Relaxed structures from a DFT study of a free-standing (111) film of 5 cation layers cut from monoclinic (P21/c) Hf0.5Zr0.5O2; Hf and Zr in alternate planes, with 1 NH3 taken up on each face per 49 Å² cell

They can include metastable forms, forms that only their symmetry keeps from distorting, and reference structures, such as a clean host or a free molecule. Many lattices were held, and may come from another functional. Learned potentials proposed many of the starting structures, and made any amorphous part.

A film (6 H, 10 Hf, 2 N, 40 O and 10 Zr atoms), relaxed in r2SCAN+rVV10:
68
Lattice="7.2949 0 0 -3.1298 6.7151 0 0 0 30.6" pbc="T T F"
H 3.335 4.983 7.015
H 4.399 3.733 7.185
N 4.032 4.57 7.625
H 4.818 5.241 7.76
O -1.152 6.084 8.511
O -0.352 1.184 8.803
O 1.659 5.446 8.784
O 3.45 2.026 9.034
Zr 5.169 0.672 9.525
Zr 1.614 1.067 9.481
Hf 3.173 4.137 9.716
Hf -0.132 4.853 9.778
O 1.259 3.241 10.084
O 5.253 4.105 10.174
O 0.107 6.647 10.673
O 3.086 5.92 10.781
O 5.504 1.612 11.302
O 1.08 0.972 11.526
O 3.266 3.346 11.696
O -0.146 4.408 11.928
Zr 5.257 3.404 12.231
Zr 1.373 2.943 12.364
Hf 6.517 0.222 12.53
Hf -0.495 6.49 12.669
O -2.388 5.508 12.97
O 1.495 6.533 13.161
O -0.482 2.199 13.373
O 2.375 1.516 13.647
O 1.858 3.968 14.086
O 4.662 3.243 14.335
O -0.424 5.593 14.59
O 3.455 6.677 14.76
Zr 1.558 5.692 15.149
Zr -2.34 5.197 15.199
Hf 6.206 2.049 15.409
Hf 2.812 2.55 15.366
O 4.302 1.09 15.792
O 0.9 2.14 15.938
O 3.101 4.488 16.25
O -1.346 3.763 16.48
O -1.862 6.217 16.921
O 0.946 5.528 17.207
O 6.276 1.192 17.36
O 2.85 2.257 17.587
Zr 0.96 1.253 17.892
Zr 4.382 0.808 18.028
Hf -0.898 4.796 18.199
Hf 2.507 4.331 18.328
O 0.609 3.359 18.64
O 4.507 4.384 18.834
O 2.517 0.043 19.054
O 2.304 6.121 19.248
O 4.714 1.808 19.78
O 0.358 1.089 19.904
O 2.528 3.635 20.357
O -0.805 4.53 20.485
Zr 0.613 2.889 20.821
Zr 4.589 3.612 20.856
Hf 5.732 0.356 21.01
Hf -1.141 6.659 21.059
O 4.3 5.755 21.53
O 0.82 6.548 21.714
O 6.103 2.273 21.797
O 1.659 1.651 22.042
H 2.962 2.501 22.849
N 3.732 3.186 22.989
H 3.356 4.013 23.442
H 4.444 2.778 23.585

A film (6 H, 10 Hf, 2 N, 40 O and 10 Zr atoms), relaxed in r2SCAN+rVV10:
68
Lattice="7.2949 0 0 -3.1298 6.7151 0 0 0 30.5" pbc="T T F"
H 3.348 4.991 6.988
H 4.412 3.74 7.157
N 4.046 4.578 7.597
H 4.832 5.248 7.731
O -1.138 6.091 8.483
O -0.337 1.193 8.773
O 1.673 5.455 8.757
O 3.465 2.035 9.005
Zr 5.184 0.68 9.498
Zr 1.63 1.075 9.452
Hf 3.188 4.146 9.689
Hf -0.118 4.861 9.751
O 1.274 3.249 10.056
O 5.267 4.114 10.148
O 0.12 6.655 10.645
O 3.103 5.93 10.752
O 5.518 1.621 11.275
O 1.094 0.98 11.496
O 3.28 3.355 11.67
O -0.132 4.415 11.902
Zr 5.27 3.413 12.209
Zr 1.386 2.95 12.333
Hf 6.533 0.231 12.501
Hf -0.483 6.498 12.639
O -2.372 5.518 12.942
O 1.51 6.536 13.128
O -0.468 2.207 13.347
O 2.388 1.523 13.618
O 1.869 3.973 14.059
O 4.677 3.256 14.313
O -0.41 5.608 14.564
O 3.469 6.685 14.73
Zr 1.575 5.7 15.11
Zr -2.321 5.211 15.183
Hf 2.822 2.555 15.339
Hf 6.224 2.059 15.386
O 4.316 1.096 15.758
O 0.913 2.149 15.921
O 3.11 4.498 16.224
O -1.325 3.775 16.454
O -1.861 6.231 16.908
O 0.953 5.528 17.169
O 6.288 1.199 17.334
O 2.863 2.265 17.555
Zr 0.961 1.277 17.901
Zr 4.386 0.807 17.979
Hf -0.861 4.81 18.169
Hf 2.503 4.332 18.286
O 0.642 3.372 18.63
O 4.526 4.358 18.784
O 2.521 0.067 19.019
O 2.317 6.118 19.213
O 4.731 1.806 19.71
O 0.355 1.104 19.925
O 2.568 3.637 20.347
O -0.795 4.555 20.412
Zr 4.619 3.639 20.735
Zr 0.679 2.943 20.923
Hf 5.732 0.404 20.959
Hf -1.168 6.674 21.018
O 4.3 5.704 21.514
O 0.827 6.574 21.661
O 5.996 2.333 21.773
O 1.698 1.619 22.04
H 0.865 5.12 22.789
N 0.793 4.107 22.964
H 1.596 3.77 23.484
H -0.035 3.899 23.512

A film (6 H, 10 Hf, 2 N, 40 O and 10 Zr atoms), relaxed in r2SCAN+rVV10:
68
Lattice="7.2949 0 0 -3.1298 6.7151 0 0 0 30.5" pbc="T T F"
H 0.517 3.907 7.002
H -1.113 4.035 7.054
N -0.305 3.677 7.551
H -0.376 2.659 7.686
O -1.128 6.154 8.389
O -0.337 1.158 8.748
O 1.802 5.386 8.689
O 3.475 2.099 8.946
Zr 1.667 1.061 9.408
Zr 5.194 0.621 9.466
Hf -0.166 4.8 9.567
Hf 3.166 4.108 9.737
O 1.265 3.226 10.055
O 5.225 4.14 10.062
O 0.138 6.631 10.545
O 3.077 5.928 10.749
O 5.522 1.631 11.223
O 1.1 0.953 11.452
O 3.27 3.371 11.647
O -0.165 4.401 11.825
Zr 5.28 3.411 12.169
Zr 1.351 2.936 12.288
Hf 6.533 0.231 12.469
Hf -0.476 6.476 12.55
O -2.381 5.508 12.893
O 1.504 6.543 13.08
O -0.467 2.209 13.303
O 2.387 1.507 13.555
O 1.862 3.967 14
O 4.676 3.24 14.25
O -0.414 5.584 14.492
O 3.464 6.68 14.683
Zr -2.327 5.201 15.115
Zr 1.561 5.691 15.062
Hf 6.213 2.05 15.339
Hf 2.817 2.544 15.271
O 4.31 1.09 15.711
O 0.909 2.139 15.856
O 3.11 4.485 16.16
O -1.338 3.766 16.399
O -1.847 6.221 16.835
O 0.955 5.526 17.121
O 6.286 1.194 17.282
O 2.859 2.256 17.503
Zr 0.972 1.254 17.811
Zr 4.389 0.806 17.945
Hf -0.888 4.796 18.117
Hf 2.518 4.328 18.239
O 0.618 3.358 18.555
O 4.516 4.385 18.748
O 2.527 0.042 18.972
O 2.313 6.119 19.163
O 4.724 1.807 19.695
O 0.368 1.087 19.82
O 2.538 3.632 20.271
O -0.796 4.528 20.399
Zr 0.623 2.887 20.737
Zr 4.598 3.61 20.77
Hf 5.741 0.354 20.924
Hf -1.131 6.658 20.975
O 4.31 5.753 21.445
O 0.83 6.546 21.629
O 6.113 2.271 21.711
O 1.67 1.649 21.958
H 2.972 2.499 22.764
N 3.743 3.183 22.905
H 3.368 4.009 23.359
H 4.456 2.773 23.498
